Relaxed structures: Fm-3m Pt(100) on I4/mcm TiSb2(101)

8 cells of Pt(100) on 2 of TiSb2(101), with [01-1] along [1-1-1]; the film is strained by −0.2% and −4.6% in the plane and +3.5% along its normal. The learned potential PET-MAD placed the film on the substrate, for up to three pairs of terminations. DFT then relaxed up to 6 Å on each side of the interface, with the rest of the substrate held and the rest of the film rigid, and the same atoms of each slab alone.

The interface (48 Pt, 24 Sb and 12 Ti atoms), relaxed in r2SCAN+rVV10:
84
Lattice="5.5371 0 0 -2.5156 10.654 0 0 0 38.4" pbc="T T F"
Sb 4.088 0.305 7.406
Sb 0.062 5.632 7.406
Ti 1.242 0.821 7.901
Ti 2.753 6.148 7.901
Sb 2.61 3.372 8.052
Sb -1.417 8.699 8.052
Sb -0.281 2.782 9.357
Sb 1.23 8.109 9.357
Ti 1.281 5.175 10.014
Ti 2.791 10.502 10.014
Sb 2.536 0.601 10.411
Sb 4.047 5.928 10.411
Sb 2.527 3.174 11.71
Sb -1.499 8.501 11.71
Ti -0.246 3.985 12.127
Ti 1.264 9.312 12.127
Sb -0.215 1.109 12.572
Sb 1.296 6.436 12.572
Sb 2.231 0.415 13.9
Sb 3.742 5.742 13.9
Ti 3.787 2.848 14.273
Ti -0.26 8.191 14.315
Sb 0.994 3.714 14.784
Sb 2.5 8.981 14.783
Sb 5.097 0.917 16.037
Sb 1.054 6.312 16.131
Ti 2.291 1.751 16.456
Ti 3.8 7.004 16.502
Sb 3.912 4.086 16.844
Sb -0.332 9.461 16.947
Sb 0.889 3.538 18.37
Sb 1.987 9.022 18.729
Ti 0.909 0.589 18.771
Sb 3.693 1.529 18.868
Ti 1.636 6.218 19.001
Sb -1.15 6.521 19.136
Pt 0.263 10.393 20.614
Pt -0.019 2.417 20.651
Pt 0.168 5.048 20.901
Pt 2.892 5.027 20.857
Pt 0.32 7.781 20.889
Pt 2.675 2.429 21.017
Pt 3.006 7.743 20.986
Pt 3.068 10.399 20.954
Pt 4.161 1.067 22.944
Pt 1.377 1.064 22.971
Pt 1.413 3.744 22.969
Pt 4.223 3.717 22.958
Pt -1.209 6.387 22.988
Pt 1.55 6.393 23.034
Pt -1.112 9.072 22.971
Pt 1.605 9.068 22.972
Pt 0.033 2.389 25.014
Pt 2.799 2.389 24.986
Pt 2.872 5.045 25.016
Pt 0.091 5.051 25.013
Pt 0.179 7.724 25.021
Pt 2.958 7.718 25.011
Pt 0.245 10.389 25.004
Pt 3.003 10.385 24.994
Pt 1.391 1.056 27.028
Pt 4.16 1.056 27.028
Pt 1.454 3.72 27.028
Pt 4.223 3.72 27.028
Pt -1.251 6.383 27.028
Pt 1.518 6.383 27.028
Pt -1.188 9.047 27.028
Pt 1.581 9.047 27.028
Pt 0.037 2.387 29.057
Pt 2.806 2.387 29.057
Pt 0.101 5.05 29.057
Pt 2.869 5.05 29.057
Pt 0.164 7.714 29.057
Pt 2.932 7.714 29.057
Pt 0.227 10.377 29.057
Pt 2.996 10.377 29.057
Pt 1.39 1.056 31.038
Pt 4.158 1.056 31.038
Pt 1.453 3.72 31.038
Pt 4.222 3.72 31.038
Pt -1.252 6.383 31.038
Pt 1.516 6.383 31.038
Pt -1.189 9.047 31.038
Pt 1.579 9.047 31.038

The slab of I4/mcm TiSb2(101) alone (24 Sb and 12 Ti atoms), relaxed in r2SCAN+rVV10:
36
Lattice="5.5371 0 0 -2.5156 10.654 0 0 0 25.6" pbc="T T F"
Sb 4.088 0.305 6.97
Sb 0.062 5.632 6.97
Ti 1.242 0.821 7.466
Ti 2.753 6.148 7.466
Sb 2.61 3.372 7.617
Sb -1.417 8.699 7.617
Sb -0.281 2.782 8.921
Sb 1.23 8.109 8.921
Ti 1.281 5.175 9.578
Ti 2.791 10.502 9.578
Sb 2.536 0.601 9.975
Sb 4.047 5.928 9.975
Sb 2.527 3.174 11.274
Sb -1.499 8.501 11.274
Ti -0.246 3.985 11.691
Ti 1.264 9.312 11.691
Sb -0.215 1.109 12.136
Sb 1.296 6.436 12.136
Sb 2.231 0.415 13.464
Sb 3.742 5.742 13.464
Ti 3.788 2.873 13.899
Ti -0.238 8.2 13.899
Sb 1.018 3.667 14.322
Sb 2.529 8.993 14.322
Sb 5.039 0.912 15.627
Sb 1.013 6.239 15.627
Ti 2.271 1.666 16.014
Ti 3.782 6.992 16.014
Sb 3.829 4.076 16.715
Sb -0.196 9.403 16.715
Sb 0.94 3.466 17.924
Sb 2.451 8.792 17.924
Ti 0.796 0.7 18.153
Ti 2.306 6.027 18.153
Sb 3.445 1.237 18.649
Sb -0.583 6.564 18.65

The strained slab of Fm-3m Pt(100) alone (48 Pt atoms), relaxed in r2SCAN+rVV10:
48
Lattice="5.5371 0 0 -2.5156 10.654 0 0 0 24" pbc="T T F"
Pt 0.049 2.359 6.988
Pt 2.818 2.359 6.988
Pt 0.115 5.022 6.988
Pt 2.883 5.022 6.988
Pt 0.178 7.686 6.988
Pt 2.946 7.686 6.988
Pt 0.24 10.349 6.988
Pt 3.008 10.349 6.988
Pt 1.402 1.027 8.971
Pt 4.171 1.027 8.971
Pt 1.466 3.691 8.971
Pt 4.234 3.691 8.971
Pt -1.239 6.354 8.97
Pt 1.53 6.354 8.971
Pt -1.176 9.018 8.971
Pt 1.593 9.018 8.971
Pt 0.05 2.358 10.988
Pt 2.818 2.358 10.987
Pt 0.114 5.022 10.988
Pt 2.882 5.022 10.988
Pt 0.177 7.685 10.988
Pt 2.946 7.685 10.988
Pt 0.24 10.349 10.988
Pt 3.009 10.349 10.988
Pt 1.404 1.026 13.01
Pt 4.172 1.026 13.01
Pt 1.467 3.69 13.01
Pt 4.236 3.69 13.01
Pt -1.238 6.353 13.01
Pt 1.53 6.353 13.01
Pt -1.175 9.017 13.01
Pt 1.594 9.017 13.01
Pt 0.05 2.356 15.039
Pt 2.818 2.356 15.039
Pt 0.113 5.02 15.039
Pt 2.882 5.02 15.039
Pt 0.176 7.683 15.039
Pt 2.945 7.683 15.039
Pt 0.24 10.347 15.039
Pt 3.008 10.347 15.039
Pt 1.402 1.026 17.02
Pt 4.171 1.026 17.02
Pt 1.466 3.69 17.02
Pt 4.234 3.69 17.02
Pt -1.24 6.353 17.02
Pt 1.529 6.353 17.02
Pt -1.177 9.017 17.02
Pt 1.592 9.017 17.02
